Relaxed structures from a DFT study of Sb on W's site in free-standing monolayer 2H-WSe2

They can include metastable forms and reference structures, such as a clean host or a free molecule. Learned potentials proposed many of the starting structures, and made any amorphous part.

A slab (SbSe72W35, charge +1), relaxed in HSE06:
108
Lattice="19.7233 0 0 -9.8616 17.0809 0 0 0 19" pbc="T T F"
Se 6.586 1.9 7.838
Se 9.859 1.904 7.834
Se 13.126 1.903 7.84
Se 8.217 4.748 7.838
Se -1.671 4.836 7.815
Se 1.654 4.829 7.802
Se 4.935 4.752 7.839
Se 11.497 4.75 7.835
Se 14.778 4.763 7.84
Se -3.295 7.617 7.828
Se -0.001 7.619 7.84
Se 3.293 7.609 7.835
Se 6.576 7.591 7.832
Se 9.859 7.592 7.838
Se 13.143 7.592 7.834
Se -4.912 10.419 7.832
Se -1.633 10.44 7.83
Se 1.641 10.44 7.829
Se 4.919 10.425 7.835
Se 8.215 10.432 7.839
Se 11.51 10.429 7.838
Se -6.489 13.214 7.803
Se 6.508 13.234 7.802
Se -3.252 13.265 7.838
Se 0.005 13.277 7.83
Se 3.264 13.274 7.84
Se -8.015 16.013 7.844
Se -4.827 16.094 7.803
Se -1.617 16.126 7.832
Se 1.618 16.127 7.828
Se 4.84 16.111 7.815
Se 3.287 1.892 7.862
Se 16.406 1.916 7.851
Se -0.023 2.075 7.861
Se 9.868 13.289 7.863
Se 8.056 16.063 7.862
W 9.863 0.005 9.5
W 8.221 2.848 9.5
W 4.944 2.852 9.5
W 11.491 2.856 9.5
W 14.77 2.861 9.5
W -1.714 2.984 9.5
W 1.683 3 9.5
W -3.3 5.742 9.5
W 0 5.723 9.5
W 3.286 5.718 9.5
W 6.575 5.702 9.5
W 9.858 5.696 9.5
W 13.135 5.703 9.5
W 4.936 8.538 9.5
W 8.212 8.537 9.5
W 11.506 8.538 9.5
W 14.79 8.538 9.5
W -1.651 8.557 9.5
W 1.648 8.558 9.5
W -6.544 11.362 9.5
W -3.27 11.371 9.5
W 0.005 11.385 9.5
W 3.275 11.376 9.5
W 6.553 11.376 9.5
W 9.864 11.373 9.5
W -8.086 14.1 9.5
W 8.106 14.124 9.5
W -4.892 14.212 9.5
W -1.62 14.229 9.5
W 1.626 14.234 9.5
W 4.906 14.22 9.5
W -6.393 17.035 9.5
Sb -9.845 17.074 9.5
W -3.251 17.068 9.5
W 3.24 17.069 9.5
W 6.422 17.074 9.5
Se 3.287 1.892 11.138
Se 16.406 1.916 11.149
Se -0.023 2.075 11.139
Se 9.868 13.289 11.137
Se 8.056 16.063 11.138
Se 6.586 1.9 11.162
Se 9.859 1.904 11.166
Se 13.126 1.903 11.16
Se 8.217 4.748 11.162
Se -1.671 4.836 11.185
Se 1.654 4.829 11.198
Se 4.935 4.752 11.161
Se 11.497 4.75 11.165
Se 14.778 4.763 11.16
Se -3.295 7.617 11.172
Se -0.001 7.619 11.16
Se 3.293 7.609 11.165
Se 6.576 7.591 11.168
Se 9.859 7.592 11.162
Se 13.143 7.592 11.166
Se -4.911 10.419 11.168
Se -1.633 10.44 11.17
Se 1.641 10.44 11.171
Se 4.919 10.425 11.165
Se 8.215 10.432 11.161
Se 11.51 10.428 11.162
Se -6.489 13.214 11.197
Se 6.508 13.234 11.198
Se -3.252 13.265 11.162
Se 0.005 13.277 11.17
Se 3.263 13.274 11.16
Se -8.015 16.013 11.156
Se -4.827 16.094 11.197
Se -1.617 16.126 11.167
Se 1.618 16.127 11.171
Se 4.84 16.111 11.185

A slab (SbSe72W35, charge +2, net moment 3 μB), relaxed in HSE06:
108
Lattice="19.7233 0 0 -9.8616 17.0809 0 0 0 19" pbc="T T F"
Se 6.589 1.902 7.836
Se 9.862 1.903 7.83
Se 13.134 1.902 7.836
Se 8.222 4.747 7.837
Se 11.502 4.747 7.837
Se -1.661 4.831 7.799
Se 1.661 4.831 7.8
Se 4.942 4.756 7.836
Se 14.782 4.756 7.836
Se -3.296 7.609 7.834
Se 0 7.618 7.841
Se 3.296 7.609 7.834
Se 6.579 7.59 7.83
Se 9.862 7.588 7.837
Se 13.145 7.59 7.83
Se -4.92 10.423 7.834
Se -1.639 10.441 7.829
Se 1.639 10.441 7.829
Se 4.921 10.423 7.835
Se 8.214 10.424 7.836
Se 11.509 10.424 7.836
Se -6.509 13.228 7.8
Se 6.509 13.228 7.8
Se -3.264 13.272 7.841
Se 0 13.28 7.829
Se 3.265 13.272 7.841
Se -4.848 16.104 7.8
Se -1.624 16.131 7.834
Se 1.624 16.131 7.834
Se 4.848 16.104 7.8
Se 3.298 1.904 7.854
Se 16.427 1.904 7.855
Se 0 2.084 7.852
Se 9.862 13.274 7.855
Se -8.056 16.039 7.852
Se 8.057 16.039 7.853
Sb 0.001 0 9.499
W 9.862 0.01 9.5
W 8.227 2.847 9.5
W 11.496 2.847 9.5
W 4.953 2.86 9.5
W 14.771 2.859 9.5
W -1.706 3.004 9.5
W 1.706 3.003 9.5
W -3.289 5.717 9.5
W 0 5.715 9.5
W 3.29 5.717 9.5
W 6.579 5.702 9.5
W 9.862 5.694 9.501
W 13.145 5.702 9.5
W 4.94 8.536 9.5
W 8.213 8.533 9.501
W 11.511 8.533 9.501
W 14.784 8.536 9.5
W -1.65 8.557 9.5
W 1.65 8.557 9.5
W -6.555 11.374 9.5
W -3.276 11.374 9.5
W 0 11.388 9.5
W 3.277 11.374 9.5
W 6.556 11.374 9.501
W 9.862 11.363 9.501
W -8.114 14.102 9.5
W 8.114 14.102 9.5
W -4.912 14.224 9.5
W -1.626 14.232 9.5
W 1.627 14.232 9.5
W 4.913 14.224 9.5
W -6.408 17.058 9.5
W -3.266 17.072 9.5
W 3.266 17.072 9.5
W 6.408 17.056 9.5
Se 3.297 1.904 11.146
Se 16.427 1.904 11.145
Se 0 2.084 11.146
Se 9.862 13.274 11.146
Se -8.057 16.039 11.147
Se 8.057 16.04 11.147
Se 6.589 1.902 11.164
Se 9.862 1.903 11.171
Se 13.135 1.902 11.164
Se 8.222 4.747 11.164
Se 11.502 4.747 11.164
Se -1.661 4.831 11.2
Se 1.661 4.83 11.2
Se 4.941 4.756 11.164
Se 14.782 4.756 11.164
Se -3.295 7.609 11.166
Se 0 7.618 11.159
Se 3.296 7.609 11.166
Se 6.578 7.59 11.171
Se 9.862 7.588 11.164
Se 13.146 7.59 11.171
Se -4.92 10.423 11.166
Se -1.639 10.441 11.171
Se 1.639 10.441 11.171
Se 4.92 10.423 11.166
Se 8.214 10.424 11.165
Se 11.51 10.424 11.165
Se -6.508 13.228 11.2
Se 6.509 13.228 11.201
Se -3.264 13.272 11.159
Se 0 13.28 11.171
Se 3.264 13.272 11.159
Se -4.848 16.104 11.2
Se -1.624 16.131 11.166
Se 1.624 16.131 11.166
Se 4.848 16.104 11.2

A slab (SbSe72W35, charge -1), relaxed in r2SCAN+rVV10:
108
Lattice="19.7951 0 0 -9.8975 17.143 0 0 0 19" pbc="T T F"
Se 3.302 1.906 7.844
Se 6.605 1.903 7.837
Se 9.898 1.906 7.834
Se 13.188 1.904 7.838
Se -0.035 2.131 7.822
Se 1.662 4.835 7.817
Se 4.951 4.768 7.838
Se 8.248 4.762 7.834
Se 11.545 4.763 7.834
Se 14.841 4.773 7.838
Se -1.673 4.87 7.811
Se -3.303 7.65 7.826
Se 3.303 7.638 7.828
Se 6.599 7.619 7.834
Se 9.897 7.618 7.835
Se 13.196 7.619 7.833
Se 0.004 7.654 7.834
Se -4.924 10.459 7.826
Se -1.638 10.483 7.827
Se 1.647 10.482 7.827
Se 4.934 10.463 7.828
Se 8.244 10.471 7.839
Se 11.555 10.467 7.838
Se -6.518 13.262 7.812
Se -3.266 13.318 7.834
Se 0.004 13.328 7.827
Se 3.277 13.32 7.835
Se 6.54 13.285 7.814
Se -8.066 16.049 7.817
Se -4.877 16.165 7.817
Se -1.63 16.184 7.828
Se 1.63 16.184 7.828
Se 4.873 16.165 7.813
Se 16.493 1.909 7.859
Se 9.901 13.33 7.859
Se 8.138 16.131 7.888
Sb 0.176 0.095 9.503
W 4.953 2.859 9.499
W 8.252 2.858 9.499
W 11.542 2.859 9.499
W 14.839 2.863 9.5
W -1.706 3.019 9.501
W 1.702 2.974 9.501
W 6.601 5.717 9.499
W 9.896 5.714 9.498
W 13.192 5.719 9.499
W -3.309 5.769 9.5
W -0.003 5.761 9.5
W 3.302 5.751 9.499
W -4.945 8.574 9.499
W -1.652 8.593 9.499
W 1.657 8.592 9.499
W 4.947 8.573 9.499
W 8.247 8.567 9.499
W 11.549 8.565 9.499
W -6.556 11.395 9.5
W -3.281 11.416 9.499
W 0.005 11.431 9.499
W 3.288 11.417 9.499
W 6.566 11.407 9.5
W 9.9 11.42 9.5
W -8.138 14.158 9.501
W 8.162 14.193 9.501
W -4.908 14.261 9.5
W -1.628 14.281 9.499
W 1.634 14.282 9.499
W 4.916 14.268 9.5
W -6.47 17.129 9.5
W -3.265 17.127 9.499
W 0 17.14 9.499
W 3.262 17.126 9.5
W 6.471 17.112 9.501
Se 16.492 1.91 11.142
Se 9.901 13.328 11.143
Se 8.138 16.13 11.113
Se 3.303 1.906 11.156
Se 6.606 1.904 11.161
Se 9.897 1.906 11.164
Se 13.187 1.905 11.161
Se -0.035 2.133 11.181
Se 1.663 4.836 11.183
Se 4.951 4.768 11.16
Se 8.248 4.762 11.163
Se 11.544 4.763 11.163
Se 14.84 4.774 11.161
Se -1.674 4.871 11.189
Se -3.303 7.65 11.173
Se 3.303 7.639 11.17
Se 6.599 7.619 11.164
Se 9.897 7.617 11.163
Se 13.196 7.619 11.165
Se 0.004 7.655 11.165
Se -4.924 10.458 11.172
Se -1.638 10.483 11.171
Se 1.647 10.482 11.171
Se 4.933 10.463 11.17
Se 8.243 10.47 11.16
Se 11.555 10.466 11.161
Se -6.516 13.261 11.189
Se -3.265 13.318 11.165
Se 0.004 13.328 11.171
Se 3.276 13.32 11.164
Se 6.539 13.284 11.186
Se -8.063 16.049 11.186
Se -4.876 16.165 11.183
Se -1.63 16.184 11.17
Se 1.629 16.184 11.171
Se 4.873 16.164 11.187

A slab (SbSe72W35, charge -1, net moment 2 μB), relaxed in r2SCAN+rVV10:
108
Lattice="19.7951 0 0 -9.8975 17.143 0 0 0 19" pbc="T T F"
Se 3.305 1.907 7.84
Se 6.606 1.904 7.843
Se 9.898 1.906 7.839
Se 13.195 1.902 7.842
Se -0.028 2.141 7.771
Se 1.663 4.824 7.832
Se 4.953 4.768 7.842
Se 8.25 4.762 7.839
Se 11.547 4.761 7.841
Se 14.845 4.766 7.84
Se -1.669 4.865 7.811
Se -3.302 7.645 7.834
Se 3.302 7.635 7.832
Se 6.601 7.617 7.84
Se 9.898 7.617 7.841
Se 13.196 7.616 7.838
Se 0.004 7.653 7.836
Se -4.927 10.458 7.833
Se -1.641 10.48 7.832
Se 1.645 10.479 7.833
Se 4.933 10.459 7.834
Se 8.246 10.472 7.842
Se 11.552 10.469 7.841
Se -6.52 13.264 7.812
Se -3.268 13.319 7.836
Se 0 13.327 7.833
Se 3.27 13.315 7.837
Se 6.53 13.28 7.812
Se -8.063 16.047 7.775
Se 8.093 16.1 7.826
Se -4.89 16.17 7.831
Se -1.634 16.184 7.832
Se 1.628 16.184 7.835
Se 4.869 16.155 7.81
Se 16.513 1.892 7.871
Se 9.896 13.348 7.869
W 3.398 -0.002 9.502
Sb 0.161 0.098 9.498
W 1.7 2.944 9.502
W 4.952 2.858 9.504
W 8.253 2.859 9.504
W 11.546 2.855 9.504
W 14.845 2.859 9.503
W -1.671 3.019 9.501
W 6.604 5.715 9.504
W 9.898 5.713 9.504
W 13.196 5.715 9.504
W -3.307 5.757 9.503
W -0.007 5.761 9.503
W 3.306 5.75 9.504
W -4.947 8.571 9.504
W -1.65 8.591 9.504
W 1.656 8.587 9.504
W 4.946 8.568 9.504
W 8.247 8.568 9.504
W 11.549 8.567 9.504
W -6.563 11.397 9.503
W -3.282 11.417 9.504
W 0.001 11.429 9.504
W 3.287 11.414 9.504
W 6.568 11.406 9.503
W 9.9 11.423 9.503
W -8.123 14.185 9.501
W 8.135 14.193 9.501
W -4.912 14.256 9.503
W -1.632 14.282 9.504
W 1.632 14.28 9.504
W 4.912 14.264 9.503
W -3.265 17.129 9.504
W -0.004 17.141 9.504
W 3.267 17.126 9.503
W 6.461 17.084 9.501
Se 16.515 1.891 11.131
Se 9.896 13.35 11.134
Se 3.304 1.907 11.164
Se 6.605 1.903 11.165
Se 9.898 1.906 11.169
Se 13.196 1.902 11.165
Se -0.029 2.138 11.229
Se 1.662 4.822 11.175
Se 4.952 4.767 11.166
Se 8.25 4.762 11.17
Se 11.548 4.76 11.167
Se 14.846 4.765 11.166
Se -1.668 4.862 11.194
Se -3.302 7.644 11.174
Se 3.302 7.635 11.176
Se 6.601 7.617 11.169
Se 9.898 7.617 11.168
Se 13.196 7.616 11.17
Se 0.004 7.652 11.172
Se -4.928 10.459 11.175
Se -1.641 10.48 11.176
Se 1.645 10.479 11.175
Se 4.934 10.46 11.174
Se 8.246 10.474 11.165
Se 11.551 10.47 11.166
Se -6.522 13.265 11.193
Se -3.269 13.319 11.171
Se 0 13.327 11.175
Se 3.271 13.316 11.17
Se 6.531 13.281 11.193
Se -8.066 16.048 11.226
Se 8.095 16.1 11.175
Se -4.892 16.17 11.175
Se -1.634 16.184 11.176
Se 1.629 16.184 11.173
Se 4.871 16.156 11.195

A slab (SbSe72W35, charge -1, net moment 2 μB), relaxed in HSE06:
108
Lattice="19.7233 0 0 -9.8616 17.0809 0 0 0 19" pbc="T T F"
Se 3.295 1.903 7.841
Se 6.583 1.897 7.841
Se 9.862 1.899 7.837
Se 13.146 1.896 7.841
Se -0.028 2.135 7.775
Se 8.22 4.745 7.836
Se 11.505 4.744 7.839
Se -1.663 4.846 7.813
Se 1.656 4.805 7.832
Se 4.935 4.752 7.841
Se 14.79 4.75 7.84
Se -3.291 7.618 7.832
Se 0.003 7.624 7.834
Se 3.289 7.608 7.83
Se 6.576 7.591 7.837
Se 9.861 7.59 7.839
Se 13.147 7.59 7.837
Se -4.91 10.422 7.832
Se -1.635 10.443 7.831
Se 1.638 10.441 7.832
Se 4.914 10.422 7.833
Se 8.215 10.435 7.841
Se 11.51 10.432 7.84
Se -6.497 13.217 7.814
Se 6.505 13.232 7.814
Se -3.258 13.272 7.834
Se 0 13.279 7.832
Se 3.258 13.268 7.836
Se -8.032 15.99 7.778
Se 8.057 16.038 7.827
Se -4.874 16.113 7.831
Se -1.629 16.126 7.831
Se 1.622 16.125 7.833
Se 4.851 16.098 7.813
Se 16.452 1.887 7.874
Se 9.86 13.301 7.873
W 3.387 0.003 9.499
Sb 0.149 0.091 9.501
W 4.936 2.85 9.499
W 11.503 2.846 9.499
W 1.696 2.933 9.499
W 8.223 2.85 9.499
W 14.788 2.851 9.5
W -1.663 3.006 9.5
W -3.297 5.739 9.499
W -0.007 5.741 9.499
W 3.294 5.731 9.499
W 6.58 5.696 9.499
W 9.861 5.693 9.499
W 13.147 5.696 9.499
W -4.929 8.541 9.499
W 4.927 8.538 9.499
W 8.217 8.538 9.499
W 11.507 8.536 9.499
W -1.644 8.56 9.499
W 1.649 8.557 9.499
W -6.54 11.355 9.499
W -3.271 11.377 9.499
W 0.001 11.388 9.499
W 3.274 11.374 9.499
W 6.543 11.363 9.5
W 9.864 11.38 9.5
W -8.093 14.136 9.5
W 8.103 14.141 9.5
W -4.895 14.205 9.499
W -1.627 14.231 9.499
W 1.626 14.229 9.499
W 4.891 14.211 9.5
W 6.437 17.025 9.501
W -3.253 17.068 9.499
W -0.004 17.079 9.499
W 3.252 17.065 9.5
Se 16.452 1.888 11.126
Se 9.861 13.3 11.127
Se 3.296 1.903 11.157
Se 6.583 1.897 11.157
Se 9.862 1.899 11.16
Se 13.145 1.896 11.158
Se -0.028 2.136 11.225
Se 8.22 4.745 11.161
Se 11.504 4.744 11.159
Se -1.663 4.847 11.186
Se 1.657 4.805 11.167
Se 4.935 4.752 11.157
Se 14.79 4.751 11.159
Se -3.291 7.618 11.166
Se 0.003 7.624 11.164
Se 3.289 7.608 11.167
Se 6.576 7.59 11.16
Se 9.861 7.59 11.159
Se 13.147 7.59 11.161
Se -4.909 10.422 11.166
Se -1.635 10.443 11.167
Se 1.638 10.441 11.166
Se 4.914 10.422 11.165
Se 8.215 10.435 11.157
Se 11.51 10.432 11.159
Se -6.497 13.217 11.185
Se 6.505 13.232 11.186
Se -3.258 13.272 11.164
Se -0.001 13.279 11.166
Se 3.258 13.268 11.163
Se -8.031 15.99 11.222
Se 8.057 16.037 11.174
Se -4.873 16.113 11.167
Se -1.629 16.126 11.167
Se 1.621 16.125 11.165
Se 4.85 16.098 11.187

A slab (SbSe72W35, charge -2, net moment 1 μB), relaxed in r2SCAN+rVV10:
108
Lattice="19.7951 0 0 -9.8975 17.143 0 0 0 19" pbc="T T F"
Se 6.604 1.902 7.839
Se 9.898 1.905 7.835
Se 13.193 1.902 7.838
Se -0.007 2.108 7.799
Se -1.662 4.841 7.814
Se 1.662 4.832 7.817
Se 4.949 4.767 7.839
Se 8.249 4.762 7.836
Se 11.548 4.762 7.836
Se 14.847 4.767 7.839
Se -3.301 7.641 7.829
Se 0.002 7.649 7.833
Se 3.302 7.638 7.829
Se 6.599 7.619 7.836
Se 9.898 7.619 7.836
Se 13.197 7.619 7.835
Se -4.931 10.464 7.829
Se -1.642 10.48 7.828
Se 1.645 10.48 7.828
Se 4.934 10.464 7.829
Se 8.244 10.473 7.839
Se 11.553 10.473 7.839
Se -6.538 13.284 7.816
Se -3.272 13.319 7.833
Se 0.001 13.326 7.828
Se 3.275 13.318 7.833
Se 6.543 13.288 7.815
Se -8.065 16.08 7.789
Se 8.086 16.1 7.812
Se -4.88 16.165 7.817
Se -1.631 16.182 7.829
Se 1.631 16.182 7.828
Se 4.878 16.164 7.814
Se 3.297 1.902 7.852
Se 16.502 1.902 7.856
Se 9.899 13.337 7.854
Sb 0.048 0.006 9.5
W 4.951 2.857 9.5
W 8.252 2.858 9.499
W 11.545 2.857 9.499
W 14.845 2.858 9.499
W -1.691 2.986 9.5
W 1.694 2.972 9.5
W 6.601 5.717 9.499
W 9.898 5.714 9.499
W 13.196 5.717 9.499
W -3.299 5.756 9.499
W 0 5.755 9.499
W 3.3 5.752 9.5
W -4.944 8.574 9.499
W -1.652 8.59 9.499
W 1.654 8.589 9.499
W 4.946 8.573 9.499
W 8.247 8.568 9.499
W 11.549 8.568 9.499
W -6.563 11.407 9.499
W -3.284 11.417 9.499
W 0.001 11.429 9.499
W 3.287 11.417 9.499
W 6.565 11.409 9.499
W 9.899 11.426 9.499
W -8.161 14.185 9.5
W 8.168 14.191 9.499
W -4.912 14.264 9.5
W -1.632 14.28 9.499
W 1.633 14.28 9.498
W 4.914 14.266 9.498
W -6.474 17.122 9.5
W -3.265 17.125 9.5
W 0 17.138 9.499
W 3.265 17.123 9.498
W 6.472 17.115 9.499
Se 3.297 1.902 11.148
Se 16.501 1.901 11.142
Se 9.898 13.337 11.145
Se 6.604 1.902 11.16
Se 9.899 1.905 11.162
Se 13.193 1.902 11.159
Se -0.007 2.108 11.201
Se -1.662 4.841 11.185
Se 1.662 4.832 11.182
Se 4.949 4.767 11.16
Se 8.249 4.762 11.163
Se 11.548 4.762 11.162
Se 14.847 4.767 11.159
Se -3.301 7.641 11.169
Se 0.001 7.649 11.165
Se 3.302 7.638 11.169
Se 6.599 7.619 11.163
Se 9.898 7.619 11.162
Se 13.197 7.619 11.163
Se -4.931 10.464 11.169
Se -1.642 10.48 11.169
Se 1.645 10.48 11.169
Se 4.934 10.465 11.169
Se 8.244 10.474 11.159
Se 11.553 10.473 11.16
Se -6.537 13.283 11.184
Se -3.272 13.318 11.166
Se 0.001 13.326 11.169
Se 3.275 13.319 11.164
Se 6.543 13.288 11.182
Se -8.065 16.08 11.211
Se 8.085 16.1 11.187
Se -4.879 16.165 11.182
Se -1.631 16.182 11.169
Se 1.631 16.182 11.169
Se 4.878 16.163 11.183

A slab (SbSe72W35, charge -2, net moment 1 μB), relaxed in HSE06:
108
Lattice="19.7233 0 0 -9.8616 17.0809 0 0 0 19" pbc="T T F"
Se 6.581 1.895 7.843
Se 9.862 1.898 7.84
Se 13.143 1.895 7.844
Se -0.008 2.098 7.806
Se 8.219 4.745 7.84
Se 11.505 4.745 7.84
Se -1.658 4.822 7.82
Se 1.655 4.813 7.822
Se 4.932 4.751 7.843
Se 14.792 4.751 7.843
Se -3.289 7.613 7.833
Se 0.001 7.62 7.838
Se 3.289 7.611 7.833
Se 6.574 7.592 7.84
Se 9.862 7.591 7.84
Se 13.149 7.591 7.84
Se -4.913 10.427 7.833
Se -1.637 10.442 7.833
Se 1.638 10.442 7.833
Se 4.915 10.427 7.833
Se 8.213 10.434 7.844
Se 11.511 10.434 7.843
Se -6.516 13.236 7.821
Se 6.52 13.24 7.822
Se -3.262 13.271 7.838
Se 0 13.278 7.834
Se 3.264 13.271 7.839
Se -8.037 16.022 7.794
Se 8.055 16.042 7.819
Se -4.863 16.107 7.822
Se -1.626 16.123 7.833
Se 1.625 16.123 7.834
Se 4.86 16.106 7.821
Se 3.288 1.898 7.855
Se 16.437 1.897 7.86
Se 9.862 13.285 7.858
Sb 0.046 0.003 9.5
W 4.936 2.849 9.5
W 8.222 2.848 9.5
W 11.501 2.848 9.5
W 14.788 2.849 9.501
W -1.689 2.972 9.5
W 1.691 2.959 9.5
W -3.289 5.736 9.5
W -0.001 5.734 9.5
W 3.288 5.732 9.5
W 6.578 5.696 9.5
W 9.862 5.694 9.5
W 13.146 5.697 9.5
W -4.927 8.543 9.5
W 4.927 8.543 9.5
W 8.217 8.536 9.5
W 11.507 8.536 9.5
W -1.646 8.558 9.5
W 1.647 8.558 9.5
W -6.54 11.365 9.5
W -3.273 11.376 9.5
W 0.001 11.387 9.5
W 3.274 11.376 9.5
W 6.541 11.367 9.5
W 9.862 11.382 9.5
W -8.137 14.131 9.5
W 8.142 14.137 9.501
W -4.896 14.213 9.5
W -1.627 14.228 9.5
W 1.627 14.228 9.501
W 4.897 14.215 9.501
W -6.451 17.065 9.5
W -3.252 17.063 9.5
W -0.001 17.076 9.5
W 3.251 17.061 9.501
W 6.448 17.058 9.501
Se 3.288 1.898 11.144
Se 16.437 1.897 11.141
Se 9.862 13.285 11.143
Se 6.581 1.895 11.157
Se 9.862 1.898 11.16
Se 13.143 1.895 11.157
Se -0.007 2.098 11.194
Se 8.219 4.745 11.16
Se 11.505 4.745 11.16
Se -1.657 4.822 11.181
Se 1.656 4.813 11.178
Se 4.932 4.751 11.157
Se 14.792 4.752 11.157
Se -3.289 7.613 11.167
Se 0.001 7.62 11.162
Se 3.289 7.611 11.167
Se 6.574 7.591 11.16
Se 9.862 7.591 11.16
Se 13.149 7.591 11.16
Se -4.913 10.426 11.167
Se -1.637 10.442 11.167
Se 1.638 10.442 11.167
Se 4.915 10.427 11.167
Se 8.213 10.434 11.157
Se 11.511 10.433 11.157
Se -6.516 13.236 11.18
Se 6.521 13.24 11.179
Se -3.262 13.271 11.163
Se 0 13.278 11.167
Se 3.263 13.271 11.163
Se -8.036 16.023 11.206
Se 8.056 16.042 11.182
Se -4.863 16.108 11.178
Se -1.626 16.123 11.167
Se 1.624 16.123 11.168
Se 4.86 16.106 11.181

A slab (SbSe72W35, charge +2, net moment 1 μB), relaxed in HSE06:
108
Lattice="19.7233 0 0 -9.8616 17.0809 0 0 0 19" pbc="T T F"
Se 6.588 1.905 7.839
Se 9.862 1.905 7.832
Se 13.136 1.905 7.84
Se 8.222 4.749 7.84
Se 11.502 4.749 7.84
Se -1.662 4.841 7.804
Se 1.662 4.841 7.803
Se 4.941 4.761 7.837
Se 14.783 4.76 7.839
Se -3.295 7.615 7.837
Se 0 7.626 7.843
Se 3.295 7.615 7.836
Se 6.578 7.591 7.833
Se 9.862 7.589 7.839
Se 13.146 7.591 7.833
Se -4.917 10.423 7.835
Se -1.637 10.446 7.832
Se 1.638 10.446 7.832
Se 4.917 10.424 7.836
Se 8.213 10.425 7.838
Se 11.51 10.424 7.838
Se -6.502 13.223 7.797
Se 6.502 13.224 7.799
Se -3.263 13.274 7.843
Se 0.001 13.283 7.831
Se 3.263 13.275 7.844
Se -4.847 16.104 7.798
Se -1.623 16.133 7.836
Se 1.624 16.134 7.837
Se 4.847 16.104 7.801
Se 3.298 1.906 7.855
Se 16.425 1.905 7.857
Se 0 2.096 7.854
Se 9.861 13.277 7.858
Se -8.059 16.036 7.854
Se 8.058 16.036 7.855
Sb 0 0.014 9.497
W 9.862 0.014 9.503
W 8.228 2.848 9.503
W 11.496 2.848 9.504
W 4.948 2.864 9.501
W 14.775 2.864 9.503
W -1.702 3.01 9.501
W 1.702 3.01 9.5
W -3.292 5.725 9.503
W 0 5.725 9.503
W 3.292 5.725 9.502
W 6.578 5.703 9.503
W 9.862 5.696 9.503
W 13.145 5.703 9.504
W 4.938 8.539 9.503
W 8.214 8.534 9.502
W 11.51 8.534 9.502
W 14.785 8.539 9.503
W -1.649 8.562 9.504
W 1.649 8.562 9.504
W -6.552 11.373 9.5
W -3.275 11.376 9.502
W 0 11.393 9.503
W 3.276 11.376 9.503
W 6.552 11.373 9.502
W 9.862 11.367 9.5
W -8.102 14.102 9.498
W 8.102 14.102 9.499
W -4.914 14.225 9.5
W -1.625 14.235 9.502
W 1.625 14.235 9.503
W 4.914 14.225 9.502
W -6.406 17.057 9.498
W -3.266 17.072 9.501
W 3.267 17.072 9.503
W 6.406 17.057 9.501
Se 3.297 1.903 11.144
Se 16.427 1.904 11.146
Se 0 2.094 11.145
Se 9.862 13.278 11.14
Se -8.06 16.036 11.141
Se 8.061 16.036 11.142
Se 6.587 1.904 11.164
Se 9.861 1.905 11.174
Se 13.137 1.904 11.166
Se 8.221 4.748 11.166
Se 11.502 4.749 11.167
Se -1.662 4.839 11.201
Se 1.662 4.839 11.2
Se 4.94 4.759 11.167
Se 14.783 4.76 11.168
Se -3.295 7.615 11.17
Se 0 7.625 11.164
Se 3.295 7.615 11.17
Se 6.578 7.591 11.173
Se 9.862 7.59 11.167
Se 13.145 7.592 11.173
Se -4.918 10.425 11.169
Se -1.638 10.446 11.174
Se 1.638 10.446 11.175
Se 4.918 10.424 11.17
Se 8.214 10.426 11.164
Se 11.51 10.426 11.164
Se -6.504 13.225 11.201
Se 6.505 13.225 11.203
Se -3.265 13.276 11.159
Se 0 13.284 11.174
Se 3.264 13.275 11.161
Se -4.849 16.104 11.201
Se -1.625 16.134 11.168
Se 1.624 16.134 11.169
Se 4.849 16.104 11.203
